Relaxed structures from a DFT study of an adlayer of Me-amd on Ru(10-15)

They can include metastable forms and reference structures, such as a clean host or a free molecule. Learned potentials proposed many of the starting structures, and made any amorphous part.

A slab (C8H18N4Ru80), relaxed in rev-vdW-DF2 with the first 40 atoms held:
110
Lattice="12.5651 0 0 -1.1695 10.7792 0 0 0 27.5" pbc="T T F"
Ru 6.883 0.747 6
Ru 6.591 3.442 6
Ru 6.299 6.136 6
Ru 6.006 8.831 6
Ru 0.308 0.034 6.134
Ru 0.016 2.728 6.134
Ru -0.276 5.423 6.134
Ru -0.569 8.118 6.134
Ru 4.544 1.856 6.803
Ru 4.252 4.551 6.803
Ru 3.96 7.246 6.803
Ru 3.667 9.941 6.803
Ru 10.535 1.143 6.937
Ru 10.242 3.838 6.937
Ru 9.95 6.533 6.937
Ru 9.657 9.227 6.937
Ru 2.498 0.271 7.607
Ru 2.205 2.966 7.607
Ru 1.913 5.661 7.607
Ru 1.621 8.355 7.607
Ru 8.196 2.252 7.741
Ru 7.903 4.947 7.741
Ru 7.611 7.642 7.741
Ru 7.318 10.337 7.741
Ru 0.159 1.381 8.41
Ru -0.134 4.075 8.41
Ru -0.426 6.77 8.41
Ru -0.718 9.465 8.41
Ru 6.149 0.667 8.544
Ru 5.857 3.362 8.544
Ru 5.564 6.057 8.544
Ru 5.272 8.752 8.544
Ru 10.385 2.49 9.214
Ru 10.092 5.185 9.214
Ru 9.8 7.88 9.214
Ru 9.508 10.574 9.214
Ru 3.81 1.777 9.348
Ru 3.518 4.471 9.348
Ru 3.225 7.166 9.348
Ru 2.933 9.861 9.348
Ru 8.343 0.903 10.013
Ru 8.055 3.601 10.008
Ru 7.757 6.296 10.014
Ru 7.465 8.99 10.02
Ru 1.769 0.197 10.119
Ru 1.476 2.886 10.116
Ru 1.184 5.58 10.116
Ru 0.896 8.273 10.117
Ru 6.005 2.012 10.79
Ru 5.71 4.715 10.79
Ru 5.418 7.402 10.773
Ru 5.123 10.101 10.775
Ru 11.973 1.306 10.943
Ru 11.391 6.682 10.942
Ru 11.087 9.383 10.942
Ru 11.683 3.994 10.956
Ru 3.934 0.415 11.643
Ru 3.348 5.827 11.643
Ru 3.065 8.515 11.641
Ru 9.635 2.412 11.713
Ru 3.626 3.119 11.65
Ru 9.344 5.101 11.713
Ru 9.037 7.795 11.733
Ru 8.744 10.494 11.735
Ru 1.581 1.535 12.334
Ru 1.288 4.227 12.337
Ru 0.993 6.926 12.329
Ru 0.695 9.616 12.323
Ru 7.533 0.805 12.478
Ru 7.255 3.515 12.469
Ru 6.944 6.223 12.48
Ru 6.626 8.9 12.485
Ru 11.916 2.674 13.131
Ru 11.63 5.336 13.131
Ru 11.309 8.066 13.091
Ru 11.021 10.715 13.09
Ru 5.331 1.968 13.222
Ru 5.043 4.61 13.22
Ru 4.707 7.33 13.302
Ru 4.416 10.02 13.305
N 10.958 2.752 14.921
N 10.716 5.061 14.925
N 3.754 7.413 15.099
N 3.508 9.728 15.104
H 11.393 0.717 15.214
H 9.653 1.089 15.244
H 10.718 7.141 15.224
H 9.093 6.414 15.251
H 3.076 0.331 15.415
C 10.383 3.857 15.418
H 2.473 5.727 15.403
H 4.722 1.005 15.497
C 10.646 1.467 15.545
H 4.223 5.407 15.479
C 10.143 6.25 15.553
C 3.157 8.519 15.573
C 3.44 6.136 15.748
C 4.106 0.129 15.76
H 8.795 2.799 16.419
H 8.608 4.558 16.419
C 9.341 3.746 16.503
H 1.523 7.454 16.491
H 1.338 9.214 16.497
H 10.713 1.516 16.645
C 2.064 8.4 16.609
H 10.217 6.213 16.653
H 3.435 6.223 16.847
H 4.118 0.036 16.859
H 9.79 3.793 17.51
H 2.465 8.439 17.635

A slab (C12H27N6Ru80), relaxed in rev-vdW-DF2 with the first 40 atoms held:
125
Lattice="12.5651 0 0 -1.1695 10.7792 0 0 0 27.5" pbc="T T F"
Ru 6.883 0.747 6
Ru 6.591 3.442 6
Ru 6.299 6.136 6
Ru 6.006 8.831 6
Ru 0.308 0.034 6.134
Ru 0.016 2.728 6.134
Ru -0.276 5.423 6.134
Ru -0.569 8.118 6.134
Ru 4.544 1.856 6.803
Ru 4.252 4.551 6.803
Ru 3.96 7.246 6.803
Ru 3.667 9.941 6.803
Ru 10.535 1.143 6.937
Ru 10.242 3.838 6.937
Ru 9.95 6.533 6.937
Ru 9.657 9.227 6.937
Ru 2.498 0.271 7.607
Ru 2.205 2.966 7.607
Ru 1.913 5.661 7.607
Ru 1.621 8.355 7.607
Ru 8.196 2.252 7.741
Ru 7.903 4.947 7.741
Ru 7.611 7.642 7.741
Ru 7.318 10.337 7.741
Ru 0.159 1.381 8.41
Ru -0.134 4.075 8.41
Ru -0.426 6.77 8.41
Ru -0.718 9.465 8.41
Ru 6.149 0.667 8.544
Ru 5.857 3.362 8.544
Ru 5.564 6.057 8.544
Ru 5.272 8.752 8.544
Ru 10.385 2.49 9.214
Ru 10.092 5.185 9.214
Ru 9.8 7.88 9.214
Ru 9.508 10.574 9.214
Ru 3.81 1.777 9.348
Ru 3.518 4.471 9.348
Ru 3.225 7.166 9.348
Ru 2.933 9.861 9.348
Ru 8.34 0.903 10.019
Ru 8.055 3.603 10.015
Ru 7.765 6.294 10.008
Ru 7.469 8.992 10.016
Ru 1.768 0.193 10.116
Ru 1.475 2.894 10.12
Ru 1.178 5.582 10.114
Ru 0.892 8.281 10.122
Ru 6.004 2.014 10.766
Ru 5.715 4.706 10.786
Ru 5.417 7.408 10.788
Ru 5.128 10.099 10.769
Ru 11.972 1.298 10.947
Ru 11.685 3.978 10.948
Ru 11.39 6.69 10.942
Ru 11.102 9.373 10.95
Ru 3.942 0.434 11.645
Ru 3.644 3.111 11.643
Ru 3.333 5.821 11.65
Ru 3.058 8.527 11.646
Ru 9.621 2.401 11.71
Ru 9.345 5.1 11.727
Ru 9.041 7.793 11.711
Ru 8.755 10.493 11.723
Ru 1.591 1.553 12.322
Ru 1.288 4.232 12.33
Ru 1.007 6.939 12.325
Ru 0.704 9.62 12.329
Ru 7.504 0.807 12.482
Ru 7.239 3.507 12.473
Ru 6.967 6.205 12.468
Ru 6.651 8.912 12.477
Ru 12.257 0 13.148
Ru 11.879 2.625 13.136
Ru 11.668 5.386 13.146
Ru 11.295 8.011 13.134
Ru 5.029 4.663 13.217
Ru 4.752 7.303 13.221
Ru 5.287 1.936 13.302
Ru 4.407 10.028 13.308
H 9.498 3.59 14.638
H 9.058 9.116 14.761
N 11.053 2.23 14.981
N 10.487 7.598 14.985
N 12.321 0.305 15.187
N 11.774 5.687 15.181
H 3.625 8.079 15.242
N 5.02 1.718 15.313
N 3.786 10.17 15.255
H 0.914 4.499 15.357
H 0.047 9.609 15.413
C 9.882 2.97 15.458
C 9.316 8.326 15.475
H 5.43 3.755 15.562
H 8.442 7.653 15.555
C 10.986 6.612 15.745
C 11.573 1.261 15.752
H 9.074 2.279 15.76
C 4.791 0.543 15.923
C 3.47 8.916 15.944
C 0.153 4.94 16.014
C -0.511 10.316 16.04
C 4.942 2.938 16.119
H 3.896 3.238 16.308
H 10.117 3.642 16.302
H 2.41 8.867 16.253
H 1.384 0.203 16.545
H 9.496 8.792 16.461
H -0.325 4.11 16.562
H 0.661 5.603 16.737
H 4.118 8.745 16.822
H -1.046 9.737 16.814
H 5.467 2.84 17.084
C 11.35 1.242 17.244
C 10.626 6.542 17.208
H 9.538 6.401 17.312
C 4.357 0.545 17.37
H 10.926 0.277 17.566
H 3.632 1.348 17.56
H 10.678 2.04 17.571
H 11.126 5.709 17.712
H 10.881 7.475 17.735
H 2.732 10.375 17.666
H 12.311 1.363 17.77
H 5.221 0.722 18.033

A slab (C12H27N6Ru80), relaxed in rev-vdW-DF2 with the first 40 atoms held:
125
Lattice="12.5651 0 0 -1.1695 10.7792 0 0 0 27.5" pbc="T T F"
Ru 6.883 0.747 6
Ru 6.591 3.442 6
Ru 6.299 6.136 6
Ru 6.006 8.831 6
Ru 0.308 0.034 6.134
Ru 0.016 2.728 6.134
Ru -0.276 5.423 6.134
Ru -0.569 8.118 6.134
Ru 4.544 1.856 6.803
Ru 4.252 4.551 6.803
Ru 3.96 7.246 6.803
Ru 3.667 9.941 6.803
Ru 10.535 1.143 6.937
Ru 10.242 3.838 6.937
Ru 9.95 6.533 6.937
Ru 9.657 9.227 6.937
Ru 2.498 0.271 7.607
Ru 2.205 2.966 7.607
Ru 1.913 5.661 7.607
Ru 1.621 8.355 7.607
Ru 8.196 2.252 7.741
Ru 7.903 4.947 7.741
Ru 7.611 7.642 7.741
Ru 7.318 10.337 7.741
Ru 0.159 1.381 8.41
Ru -0.134 4.075 8.41
Ru -0.426 6.77 8.41
Ru -0.718 9.465 8.41
Ru 6.149 0.667 8.544
Ru 5.857 3.362 8.544
Ru 5.564 6.057 8.544
Ru 5.272 8.752 8.544
Ru 10.385 2.49 9.214
Ru 10.092 5.185 9.214
Ru 9.8 7.88 9.214
Ru 9.508 10.574 9.214
Ru 3.81 1.777 9.348
Ru 3.518 4.471 9.348
Ru 3.225 7.166 9.348
Ru 2.933 9.861 9.348
Ru 8.352 0.905 10.02
Ru 8.052 3.6 10.002
Ru 7.767 6.297 10.021
Ru 7.47 8.99 10.01
Ru 1.765 0.191 10.107
Ru 1.468 2.882 10.103
Ru 1.183 5.584 10.109
Ru 0.881 8.275 10.102
Ru 6.006 2.023 10.788
Ru 5.715 4.704 10.79
Ru 5.425 7.411 10.794
Ru 5.132 10.095 10.795
Ru 11.977 1.299 10.928
Ru 11.679 3.994 10.938
Ru 11.393 6.689 10.928
Ru 11.104 9.385 10.934
Ru 3.932 0.428 11.604
Ru 3.621 3.121 11.634
Ru 3.345 5.815 11.606
Ru 3.037 8.509 11.633
Ru 9.629 2.419 11.731
Ru 9.338 5.092 11.728
Ru 9.057 7.813 11.729
Ru 8.766 10.48 11.727
Ru 1.594 1.534 12.311
Ru 1.291 4.234 12.317
Ru 1.01 6.915 12.311
Ru 0.722 9.626 12.308
Ru 7.579 0.825 12.548
Ru 7.272 3.517 12.465
Ru 6.996 6.211 12.549
Ru 6.692 8.907 12.463
Ru 11.899 2.676 13.078
Ru 11.613 5.327 13.08
Ru 11.341 8.063 13.122
Ru 11.053 10.726 13.125
Ru 5.278 2.021 13.252
Ru 5.005 4.551 13.254
Ru 4.687 7.415 13.251
Ru 4.411 9.935 13.253
H 9.787 1.477 14.584
H 9.297 6.005 14.56
N 7.818 0.83 14.665
N 7.239 6.247 14.669
N 5.518 0.604 14.845
N 4.942 5.991 14.843
H 3.444 0.615 15.069
H 2.907 5.583 15.074
N 11.479 8.257 15.171
N 11.233 10.567 15.174
C 9.142 0.897 15.26
H 11.976 1.842 15.31
H 11.517 6.158 15.309
C 8.558 6.433 15.253
H 8.423 10.669 15.347
C 6.779 0.589 15.431
C 6.174 6.257 15.434
H 8.802 7.507 15.358
C 4.329 0.501 15.71
C 3.76 5.856 15.712
C 11.522 9.429 15.821
C 12.428 1.039 15.925
C 11.787 7.043 15.92
H 0.301 6.952 16.14
H 0.892 1.369 16.157
H 9.132 1.391 16.247
H 8.659 5.925 16.227
H 3.51 6.803 16.223
H 3.09 10.295 16.206
H 4.319 1.298 16.475
H 3.904 5.061 16.465
C 6.916 0.3 16.901
H 11.843 0.984 16.861
C 6.213 6.557 16.906
H 11.216 6.968 16.863
H 6.678 10.535 17.105
H 7.158 7.024 17.2
H 5.396 7.243 17.169
C -0.642 9.464 17.28
H 4.906 10.478 17.266
H 6.939 1.236 17.487
H 6.075 5.64 17.503
H 0.089 8.678 17.505
H -0.193 10.427 17.548
H 11.054 9.305 17.942

A slab (C12H27N6Ru80), relaxed in rev-vdW-DF2 with the first 40 atoms held:
125
Lattice="12.5651 0 0 -1.1695 10.7792 0 0 0 27.5" pbc="T T F"
Ru 6.883 0.747 6
Ru 6.591 3.442 6
Ru 6.299 6.136 6
Ru 6.006 8.831 6
Ru 0.308 0.034 6.134
Ru 0.016 2.728 6.134
Ru -0.276 5.423 6.134
Ru -0.569 8.118 6.134
Ru 4.544 1.856 6.803
Ru 4.252 4.551 6.803
Ru 3.96 7.246 6.803
Ru 3.667 9.941 6.803
Ru 10.535 1.143 6.937
Ru 10.242 3.838 6.937
Ru 9.95 6.533 6.937
Ru 9.657 9.227 6.937
Ru 2.498 0.271 7.607
Ru 2.205 2.966 7.607
Ru 1.913 5.661 7.607
Ru 1.621 8.355 7.607
Ru 8.196 2.252 7.741
Ru 7.903 4.947 7.741
Ru 7.611 7.642 7.741
Ru 7.318 10.337 7.741
Ru 0.159 1.381 8.41
Ru -0.134 4.075 8.41
Ru -0.426 6.77 8.41
Ru -0.718 9.465 8.41
Ru 6.149 0.667 8.544
Ru 5.857 3.362 8.544
Ru 5.564 6.057 8.544
Ru 5.272 8.752 8.544
Ru 10.385 2.49 9.214
Ru 10.092 5.185 9.214
Ru 9.8 7.88 9.214
Ru 9.508 10.574 9.214
Ru 3.81 1.777 9.348
Ru 3.518 4.471 9.348
Ru 3.225 7.166 9.348
Ru 2.933 9.861 9.348
Ru 8.351 0.908 10.021
Ru 8.052 3.601 10.003
Ru 7.767 6.298 10.02
Ru 7.47 8.991 10.009
Ru 1.766 0.192 10.107
Ru 1.468 2.882 10.103
Ru 1.182 5.584 10.109
Ru 0.881 8.275 10.102
Ru 6.009 2.023 10.792
Ru 5.715 4.705 10.79
Ru 5.425 7.412 10.795
Ru 5.13 10.094 10.791
Ru 11.977 1.299 10.927
Ru 11.679 3.994 10.938
Ru 11.393 6.689 10.928
Ru 11.104 9.385 10.934
Ru 3.932 0.427 11.604
Ru 3.62 3.121 11.634
Ru 3.345 5.816 11.606
Ru 3.037 8.509 11.632
Ru 9.629 2.42 11.733
Ru 9.336 5.093 11.73
Ru 9.058 7.814 11.727
Ru 8.765 10.48 11.725
Ru 1.594 1.535 12.312
Ru 1.29 4.234 12.316
Ru 1.01 6.915 12.312
Ru 0.723 9.626 12.307
Ru 7.273 3.523 12.465
Ru 6.996 6.215 12.548
Ru 6.689 8.914 12.464
Ru 7.579 0.824 12.552
Ru 11.9 2.678 13.077
Ru 11.611 5.328 13.08
Ru 11.343 8.065 13.122
Ru 11.051 10.726 13.123
Ru 5.269 2.028 13.252
Ru 5.005 4.555 13.253
Ru 4.685 7.419 13.254
Ru 4.417 9.942 13.252
H 9.876 0.721 14.549
H 9.295 6.022 14.592
N 7.808 0.864 14.673
N 7.236 6.264 14.664
N 5.511 0.598 14.844
N 4.942 5.989 14.844
H 3.478 0.182 15.061
H 2.923 5.512 15.079
N 11.478 8.261 15.171
N 11.226 10.57 15.173
C 9.12 1.053 15.273
H 11.946 1.84 15.299
H 11.528 6.163 15.314
C 8.547 6.484 15.252
H 8.787 7.563 15.3
C 6.743 0.853 15.44
C 6.17 6.283 15.428
H 9.31 2.122 15.487
C 4.327 0.446 15.707
C 3.762 5.832 15.713
C 11.513 9.433 15.823
C 12.409 1.045 15.918
C 11.795 7.051 15.922
H 0.869 1.388 16.146
H 0.31 6.966 16.14
H 9.245 0.459 16.196
H 4.074 1.384 16.233
H 3.474 6.782 16.197
H 8.637 6.033 16.255
H 3.301 10.418 16.448
H 3.933 5.063 16.486
H 11.825 0.991 16.854
C 6.794 1.098 16.921
C 6.23 6.611 16.895
H 11.228 6.976 16.867
H 7.057 7.298 17.108
H 7.715 1.613 17.213
H 5.939 1.712 17.236
H 5.296 7.08 17.226
C -0.655 9.461 17.283
H 6.737 0.147 17.48
H 6.379 5.701 17.501
H 0.141 8.732 17.481
H -0.289 10.448 17.584
H 11.06 9.203 17.938

A slab (C12H27N6Ru80), relaxed in rev-vdW-DF2 with the first 40 atoms held:
125
Lattice="12.5651 0 0 -1.1695 10.7792 0 0 0 27.5" pbc="T T F"
Ru 6.883 0.747 6
Ru 6.591 3.442 6
Ru 6.299 6.136 6
Ru 6.006 8.831 6
Ru 0.308 0.034 6.134
Ru 0.016 2.728 6.134
Ru -0.276 5.423 6.134
Ru -0.569 8.118 6.134
Ru 4.544 1.856 6.803
Ru 4.252 4.551 6.803
Ru 3.96 7.246 6.803
Ru 3.667 9.941 6.803
Ru 10.535 1.143 6.937
Ru 10.242 3.838 6.937
Ru 9.95 6.533 6.937
Ru 9.657 9.227 6.937
Ru 2.498 0.271 7.607
Ru 2.205 2.966 7.607
Ru 1.913 5.661 7.607
Ru 1.621 8.355 7.607
Ru 8.196 2.252 7.741
Ru 7.903 4.947 7.741
Ru 7.611 7.642 7.741
Ru 7.318 10.337 7.741
Ru 0.159 1.381 8.41
Ru -0.134 4.075 8.41
Ru -0.426 6.77 8.41
Ru -0.718 9.465 8.41
Ru 6.149 0.667 8.544
Ru 5.857 3.362 8.544
Ru 5.564 6.057 8.544
Ru 5.272 8.752 8.544
Ru 10.385 2.49 9.214
Ru 10.092 5.185 9.214
Ru 9.8 7.88 9.214
Ru 9.508 10.574 9.214
Ru 3.81 1.777 9.348
Ru 3.518 4.471 9.348
Ru 3.225 7.166 9.348
Ru 2.933 9.861 9.348
Ru 8.342 0.904 10.012
Ru 8.061 3.603 10.009
Ru 7.758 6.293 10.013
Ru 7.467 8.992 10.021
Ru 1.764 0.194 10.116
Ru 1.475 2.893 10.12
Ru 1.179 5.581 10.116
Ru 0.895 8.282 10.121
Ru 6.002 2.009 10.789
Ru 5.714 4.716 10.787
Ru 5.417 7.403 10.77
Ru 5.129 10.101 10.767
Ru 11.973 1.297 10.947
Ru 11.39 6.69 10.949
Ru 11.687 3.981 10.954
Ru 11.1 9.369 10.952
Ru 3.935 0.422 11.644
Ru 3.626 3.121 11.649
Ru 3.347 5.835 11.646
Ru 3.069 8.514 11.644
Ru 9.627 2.403 11.705
Ru 9.346 5.102 11.723
Ru 9.039 7.791 11.704
Ru 8.757 10.493 11.721
Ru 1.589 1.553 12.327
Ru 1.289 4.231 12.334
Ru 1.004 6.941 12.325
Ru 0.705 9.621 12.329
Ru 7.528 0.803 12.479
Ru 7.256 3.519 12.464
Ru 6.942 6.213 12.479
Ru 6.624 8.901 12.479
Ru 11.871 2.619 13.141
Ru 11.292 8.011 13.14
Ru 11.095 10.775 13.147
Ru 5.329 1.972 13.222
Ru 5.039 4.61 13.218
Ru 11.681 5.387 13.155
Ru 4.713 7.335 13.306
Ru 4.415 10.023 13.303
H 9.573 3.739 14.704
H 9.007 9.16 14.681
N 10.964 2.188 14.949
N 10.381 7.597 14.947
N 12.244 0.277 15.182
N 11.621 5.659 15.193
N 3.953 7.451 15.196
N 3.788 9.773 15.225
H 8.88 2.239 15.349
C 9.764 2.903 15.386
H 8.305 7.694 15.391
C 9.2 8.343 15.386
H 0.173 9.83 15.434
H 0.661 4.357 15.487
H 4.358 5.417 15.493
H 5.234 1.032 15.599
H 2.634 5.832 15.629
C 11.412 1.183 15.714
C 10.802 6.582 15.715
H 3.551 0.493 15.819
C 3.492 8.578 15.761
C 3.654 6.182 15.863
C 4.606 0.204 15.972
C -0.111 4.856 16.088
C -0.61 10.284 16.056
H 9.861 3.303 16.411
H 9.328 8.775 16.395
H 11.889 4.065 16.607
H 11.435 9.458 16.572
H 1.039 0.152 16.813
H 0.386 5.488 16.847
H 1.86 7.678 16.829
H 3.78 6.242 16.958
C 2.597 8.481 16.977
H 4.808 0.103 17.052
C 10.944 1.061 17.143
H 9.22 6.35 17.143
C 10.315 6.473 17.139
H 9.854 0.902 17.158
H 2.05 9.411 17.151
H 11.417 0.219 17.656
H 11.144 1.979 17.719
H 10.754 5.617 17.658
H 10.537 7.385 17.716
H 3.167 8.242 17.889

A slab (C16H36N8Ru80), relaxed in rev-vdW-DF2 with the first 40 atoms held:
140
Lattice="12.5651 0 0 -1.1695 10.7792 0 0 0 27.5" pbc="T T F"
Ru 6.883 0.747 6
Ru 6.591 3.442 6
Ru 6.299 6.136 6
Ru 6.006 8.831 6
Ru 0.308 0.034 6.134
Ru 0.016 2.728 6.134
Ru -0.276 5.423 6.134
Ru -0.569 8.118 6.134
Ru 4.544 1.856 6.803
Ru 4.252 4.551 6.803
Ru 3.96 7.246 6.803
Ru 3.667 9.941 6.803
Ru 10.535 1.143 6.937
Ru 10.242 3.838 6.937
Ru 9.95 6.533 6.937
Ru 9.657 9.227 6.937
Ru 2.498 0.271 7.607
Ru 2.205 2.966 7.607
Ru 1.913 5.661 7.607
Ru 1.621 8.355 7.607
Ru 8.196 2.252 7.741
Ru 7.903 4.947 7.741
Ru 7.611 7.642 7.741
Ru 7.318 10.337 7.741
Ru 0.159 1.381 8.41
Ru -0.134 4.075 8.41
Ru -0.426 6.77 8.41
Ru -0.718 9.465 8.41
Ru 6.149 0.667 8.544
Ru 5.857 3.362 8.544
Ru 5.564 6.057 8.544
Ru 5.272 8.752 8.544
Ru 10.385 2.49 9.214
Ru 10.092 5.185 9.214
Ru 9.8 7.88 9.214
Ru 9.508 10.574 9.214
Ru 3.81 1.777 9.348
Ru 3.518 4.471 9.348
Ru 3.225 7.166 9.348
Ru 2.933 9.861 9.348
Ru 8.341 0.903 10.018
Ru 8.058 3.601 10.02
Ru 7.756 6.293 10.018
Ru 7.474 8.99 10.02
Ru 1.766 0.191 10.119
Ru 1.479 2.895 10.122
Ru 1.181 5.581 10.119
Ru 0.894 8.284 10.122
Ru 5.995 2.009 10.76
Ru 5.715 4.712 10.771
Ru 5.41 7.398 10.76
Ru 5.13 10.102 10.771
Ru 11.976 1.295 10.948
Ru 11.391 6.685 10.948
Ru 11.687 3.981 10.954
Ru 11.102 9.37 10.954
Ru 3.944 0.44 11.648
Ru 3.646 3.12 11.643
Ru 3.359 5.829 11.648
Ru 3.061 8.51 11.643
Ru 9.616 2.399 11.715
Ru 9.346 5.098 11.722
Ru 9.032 7.789 11.715
Ru 8.761 10.488 11.722
Ru 1.582 1.556 12.326
Ru 1.294 4.227 12.334
Ru 0.998 6.946 12.326
Ru 0.709 9.617 12.334
Ru 7.516 0.828 12.473
Ru 7.248 3.495 12.463
Ru 6.931 6.218 12.473
Ru 6.663 8.885 12.463
Ru 11.872 2.62 13.141
Ru 11.287 8.01 13.141
Ru 11.683 5.385 13.153
Ru 11.098 10.775 13.153
Ru 5.272 1.96 13.289
Ru 5.039 4.622 13.286
Ru 4.688 7.35 13.289
Ru 4.455 10.011 13.286
H 9.616 3.775 14.721
H 9.031 9.164 14.721
H 3.391 0.495 15
N 10.981 2.201 14.962
H 2.805 5.885 15
N 10.396 7.59 14.962
N 12.242 0.274 15.196
N 4.512 2.249 15.183
N 11.658 5.663 15.196
N 3.928 7.639 15.183
N 5.396 4.381 15.306
N 4.811 9.771 15.306
H 7.385 0.523 15.387
H 8.901 2.298 15.39
C 9.8 2.942 15.41
H 6.801 5.912 15.387
H 8.317 7.687 15.39
C 9.216 8.331 15.41
H 0.74 4.416 15.473
H 0.155 9.805 15.473
C 11.418 1.188 15.726
C 3.543 1.303 15.727
C 10.833 6.577 15.726
C 2.958 6.693 15.727
H 2.564 1.794 15.887
C 4.835 3.327 15.912
H 1.979 7.185 15.887
C 4.251 8.717 15.912
C -0.056 4.867 16.081
C 6.193 5.322 16.087
C -0.641 10.257 16.081
C 5.609 10.711 16.087
H 9.918 3.35 16.43
H 9.334 8.739 16.431
H 11.968 4.039 16.567
H 11.383 9.429 16.568
H 6.161 0.646 16.661
H 3.872 0.854 16.684
H 5.575 6.036 16.66
H 3.286 6.243 16.683
H 6.873 4.795 16.783
H 6.289 10.185 16.782
H 0.994 0.105 16.863
H 0.409 5.494 16.863
H 9.847 0.953 17.169
C 10.943 1.071 17.154
H 9.263 6.343 17.169
C 10.358 6.46 17.154
C 4.527 3.347 17.39
C 3.942 8.736 17.39
H 3.437 3.273 17.54
H 2.853 8.664 17.54
H 11.383 0.207 17.661
H 11.176 1.976 17.738
H 10.798 5.595 17.66
H 10.593 7.364 17.739
H 4.981 2.487 17.909
H 4.874 4.267 17.869
H 4.396 7.877 17.909
H 4.291 9.656 17.869

A slab (C16H36N8Ru80), relaxed in rev-vdW-DF2 with the first 40 atoms held:
140
Lattice="12.5651 0 0 -1.1695 10.7792 0 0 0 27.5" pbc="T T F"
Ru 6.883 0.747 6
Ru 6.591 3.442 6
Ru 6.299 6.136 6
Ru 6.006 8.831 6
Ru 0.308 0.034 6.134
Ru 0.016 2.728 6.134
Ru -0.276 5.423 6.134
Ru -0.569 8.118 6.134
Ru 4.544 1.856 6.803
Ru 4.252 4.551 6.803
Ru 3.96 7.246 6.803
Ru 3.667 9.941 6.803
Ru 10.535 1.143 6.937
Ru 10.242 3.838 6.937
Ru 9.95 6.533 6.937
Ru 9.657 9.227 6.937
Ru 2.498 0.271 7.607
Ru 2.205 2.966 7.607
Ru 1.913 5.661 7.607
Ru 1.621 8.355 7.607
Ru 8.196 2.252 7.741
Ru 7.903 4.947 7.741
Ru 7.611 7.642 7.741
Ru 7.318 10.337 7.741
Ru 0.159 1.381 8.41
Ru -0.134 4.075 8.41
Ru -0.426 6.77 8.41
Ru -0.718 9.465 8.41
Ru 6.149 0.667 8.544
Ru 5.857 3.362 8.544
Ru 5.564 6.057 8.544
Ru 5.272 8.752 8.544
Ru 10.385 2.49 9.214
Ru 10.092 5.185 9.214
Ru 9.8 7.88 9.214
Ru 9.508 10.574 9.214
Ru 3.81 1.777 9.348
Ru 3.518 4.471 9.348
Ru 3.225 7.166 9.348
Ru 2.933 9.861 9.348
Ru 8.336 0.905 10.011
Ru 8.046 3.609 10.022
Ru 7.77 6.294 10.026
Ru 7.467 8.979 10.015
Ru 1.773 0.193 10.116
Ru 1.476 2.887 10.115
Ru 1.178 5.576 10.112
Ru 0.888 8.28 10.108
Ru 6.005 2.02 10.77
Ru 5.721 4.702 10.782
Ru 5.423 7.414 10.773
Ru 5.132 10.102 10.77
Ru 11.688 3.988 10.945
Ru 11.098 9.395 10.945
Ru 11.964 1.3 10.953
Ru 11.391 6.684 10.956
Ru 3.941 0.426 11.647
Ru 3.338 5.815 11.595
Ru 3.066 8.527 11.636
Ru 9.608 2.408 11.708
Ru 3.642 3.101 11.653
Ru 9.363 5.106 11.72
Ru 9.066 7.803 11.729
Ru 8.737 10.484 11.708
Ru 1.548 1.529 12.335
Ru 1.318 4.216 12.314
Ru 1.038 6.923 12.294
Ru 0.73 9.649 12.308
Ru 7.521 0.829 12.471
Ru 7.219 3.488 12.486
Ru 6.649 8.918 12.473
Ru 6.994 6.217 12.573
Ru 11.871 2.624 13.121
Ru 11.403 8.036 13.142
Ru 10.983 10.762 13.125
Ru 4.952 4.638 13.228
Ru 11.706 5.375 13.161
Ru 4.663 7.311 13.214
Ru 5.278 1.921 13.304
Ru 4.441 10.025 13.306
H 10.095 4.341 14.647
H 9.312 6.492 14.628
N 10.601 2.319 14.724
N 7.237 6.254 14.73
N 10.922 0.023 14.784
H 9.839 8.715 14.82
N 4.944 6.02 14.913
H 3.276 3.178 14.997
H 8.713 3.283 14.956
H 8.209 9.358 15.037
H 0.056 9.997 14.993
H 2.871 5.882 15.074
N -0.405 7.951 15.096
C 10.289 1.118 15.221
N 4.537 1.526 15.185
C 9.789 3.435 15.183
N -0.295 5.625 15.17
H 0.276 3.607 15.25
C 9.273 9.524 15.296
N 4.468 10.274 15.349
C 8.529 6.38 15.389
C 6.189 6.091 15.508
H 5.916 8.8 15.58
H 8.197 1.076 15.664
C 3.503 2.399 15.736
C 3.738 5.952 15.749
C 0.02 9.194 15.746
C -0.183 6.816 15.771
C 4.92 0.473 15.919
H 2.564 1.844 15.923
C 0.18 4.465 15.928
H 8.758 5.498 16.008
H 8.553 7.26 16.054
C 9.156 1.012 16.215
H 1.034 9.104 16.177
C 5.197 9.345 16.206
H 9.913 3.62 16.268
H 1.174 4.645 16.373
H 3.734 5.07 16.41
H 3.617 6.859 16.366
H 9.416 9.432 16.391
H -0.679 9.523 16.538
H 3.822 2.88 16.68
H 12.052 4.172 16.739
H 4.532 8.601 16.681
H 9.168 0.067 16.765
H 9.176 1.833 16.942
C 6.338 5.981 17.001
H 5.753 9.868 17.005
C 0.221 6.888 17.23
H 6.974 5.117 17.256
H 1.319 6.941 17.341
C 4.514 0.399 17.372
H 6.842 6.873 17.407
H 3.418 0.451 17.459
H 5.378 5.866 17.511
H -0.2 7.777 17.712
H -0.122 6.005 17.78
H 4.921 1.25 17.943
H 3.677 10.252 17.85
